Relaxed structures: P42/mnm SnO2(100) on R-3m Ba3As2O8(01-12)

3 cells of SnO2(100) on 1 of Ba3As2O8(01-12), with [01-1] along [2-1-10]; the film is strained by +1.7% and −3.4% in the plane and +1.2% along its normal. The learned potential PET-MAD placed the film on the substrate, for up to three pairs of terminations. DFT then relaxed up to 6 Å on each side of the interface, with the rest of the substrate held and the rest of the film rigid, and the same atoms of each slab alone.

The interface (8 As, 12 Ba, 80 O and 24 Sn atoms), relaxed in r2SCAN+rVV10:
124
Lattice="5.7519 0 0 0 7.8091 0 0 0 51.2" pbc="T T F"
O 5.748 6.041 6.781
Ba 2.874 5.348 7.299
O 5.743 1.013 7.562
As 5.748 7.21 7.998
O 1.447 3.78 8.862
O 4.304 3.78 8.863
Ba 2.877 1.481 9.02
O 1.406 6.942 8.975
O 4.342 6.939 8.98
As 0 3.589 9.732
O 0.002 2.083 10.506
Ba 2.877 5.319 10.846
O 5.75 4.791 10.95
O 2.876 0.257 11.395
Ba 0.001 7.519 11.528
O 2.877 2.972 11.886
As 2.876 1.452 12.607
O 1.488 5.877 13.312
O 4.264 5.877 13.312
Ba 0 3.573 13.445
O 1.488 1.268 13.579
O 4.264 1.268 13.579
As 2.876 5.693 14.284
O 2.876 4.159 15.004
Ba 0 7.438 15.298
O 2.876 6.899 15.488
O 0 2.364 15.911
Ba 2.876 1.825 16.101
O 0 5.104 16.395
As 0 3.571 17.116
O 1.388 0.186 17.82
O 4.364 0.186 17.82
Ba 2.876 5.691 17.954
O 1.388 3.387 18.088
O 4.364 3.387 18.088
As 0 0.002 18.792
O 5.736 6.258 19.437
Ba 2.886 1.681 19.802
O 0.007 1.177 20.037
Ba 0.02 3.973 20.546
O 2.845 4.314 20.453
O 2.825 7.051 20.543
As 2.846 5.667 21.491
O 1.433 5.602 22.405
O 4.284 5.564 22.364
Ba 5.74 0.046 22.536
O 3.622 1.503 22.465
O 1.219 2.587 22.876
As 2.573 1.949 23.692
Ba 5.703 4.5 24.24
O 1.974 0.621 24.604
O 3.521 2.96 24.701
O 5.104 0.024 25.346
O 3.012 5.509 25.601
O 0.981 2.948 25.793
Sn 0.847 1.035 26.402
Sn 2.748 3.698 26.523
Sn 4.46 6.442 26.626
O 4.607 4.444 27.284
O 2.62 1.785 27.359
O 0.633 7.012 27.392
O 5.416 1.787 27.992
O 1.674 4.453 28.103
O 3.453 7.079 28.163
Sn 5.661 3.654 28.856
Sn 3.673 1.143 28.968
Sn 1.705 6.313 28.989
O 3.907 2.978 29.82
O 0.001 5.509 29.823
O 1.951 0.349 29.864
O 4.839 0.336 30.431
O 1.02 2.925 30.405
O 2.892 5.556 30.463
Sn 0.793 1.107 31.338
Sn 2.71 3.71 31.338
Sn 4.627 6.313 31.338
O 2.471 1.908 32.291
O 4.388 4.511 32.291
O 0.554 7.114 32.291
O 5.346 1.909 32.79
O 1.511 4.512 32.79
O 3.429 7.115 32.79
Sn 3.669 1.106 33.743
Sn 5.587 3.709 33.743
Sn 1.752 6.312 33.743
O 1.989 0.308 34.693
O 3.907 2.911 34.693
O 0.072 5.514 34.693
O 4.866 0.307 35.197
O 1.031 2.91 35.197
O 2.948 5.513 35.197
Sn 0.793 1.107 36.148
Sn 2.71 3.71 36.148
Sn 4.627 6.313 36.148
O 2.471 1.908 37.1
O 4.388 4.511 37.1
O 0.554 7.114 37.1
O 5.346 1.909 37.6
O 1.511 4.512 37.6
O 3.429 7.115 37.6
Sn 3.669 1.106 38.552
Sn 5.587 3.709 38.552
Sn 1.752 6.312 38.552
O 1.966 0.331 39.464
O 3.883 2.934 39.464
O 0.049 5.537 39.464
O 4.839 0.336 40.045
O 1.005 2.939 40.045
O 2.922 5.542 40.045
Sn 0.801 1.102 40.953
Sn 2.718 3.705 40.953
Sn 4.636 6.308 40.953
O 2.545 1.847 41.828
O 4.462 4.45 41.828
O 0.627 7.053 41.828
O 5.483 1.815 42.528
O 1.649 4.418 42.528
O 3.566 7.021 42.528
Sn 3.622 1.139 43.387
Sn 5.54 3.742 43.387
Sn 1.705 6.345 43.387
O 2.173 0.19 44.409
O 4.09 2.793 44.409
O 0.256 5.396 44.409

The strained slab of P42/mnm SnO2(100) alone (48 O and 24 Sn atoms), relaxed in r2SCAN+rVV10:
72
Lattice="5.7519 0 0 0 7.8091 0 0 0 32" pbc="T T F"
O 5.028 0.192 6.546
O 1.193 2.795 6.546
O 3.111 5.398 6.546
Sn 0.736 1.135 7.563
Sn 2.653 3.738 7.564
Sn 4.571 6.341 7.563
O 2.607 1.813 8.419
O 4.524 4.416 8.419
O 0.69 7.019 8.419
O 5.421 1.845 9.119
O 1.586 4.448 9.12
O 3.503 7.051 9.119
Sn 3.674 1.103 9.995
Sn 5.591 3.706 9.995
Sn 1.756 6.309 9.995
O 1.96 0.336 10.904
O 3.877 2.939 10.904
O 0.043 5.542 10.904
O 4.838 0.33 11.48
O 1.003 2.934 11.48
O 2.921 5.537 11.48
Sn 0.79 1.106 12.393
Sn 2.708 3.709 12.393
Sn 4.625 6.312 12.393
O 2.469 1.907 13.346
O 4.386 4.51 13.346
O 0.551 7.113 13.346
O 5.344 1.908 13.845
O 1.509 4.511 13.845
O 3.426 7.114 13.845
Sn 3.667 1.105 14.798
Sn 5.584 3.708 14.798
Sn 1.75 6.311 14.798
O 1.987 0.307 15.748
O 3.904 2.91 15.748
O 0.07 5.513 15.748
O 4.863 0.306 16.252
O 1.029 2.909 16.252
O 2.946 5.512 16.252
Sn 0.79 1.106 17.203
Sn 2.708 3.709 17.203
Sn 4.625 6.312 17.203
O 2.469 1.907 18.155
O 4.386 4.51 18.155
O 0.551 7.113 18.155
O 5.344 1.908 18.655
O 1.509 4.511 18.655
O 3.426 7.114 18.655
Sn 3.667 1.105 19.608
Sn 5.584 3.708 19.608
Sn 1.75 6.311 19.608
O 1.963 0.33 20.519
O 3.881 2.933 20.519
O 0.046 5.536 20.519
O 4.837 0.334 21.1
O 1.002 2.938 21.1
O 2.919 5.541 21.1
Sn 0.798 1.101 22.008
Sn 2.716 3.704 22.008
Sn 4.633 6.307 22.008
O 2.542 1.846 22.884
O 4.46 4.449 22.884
O 0.625 7.052 22.884
O 5.481 1.814 23.583
O 1.646 4.417 23.583
O 3.564 7.02 23.583
Sn 3.62 1.137 24.442
Sn 5.537 3.741 24.442
Sn 1.703 6.344 24.442
O 2.171 0.189 25.465
O 4.088 2.792 25.465
O 0.253 5.395 25.465
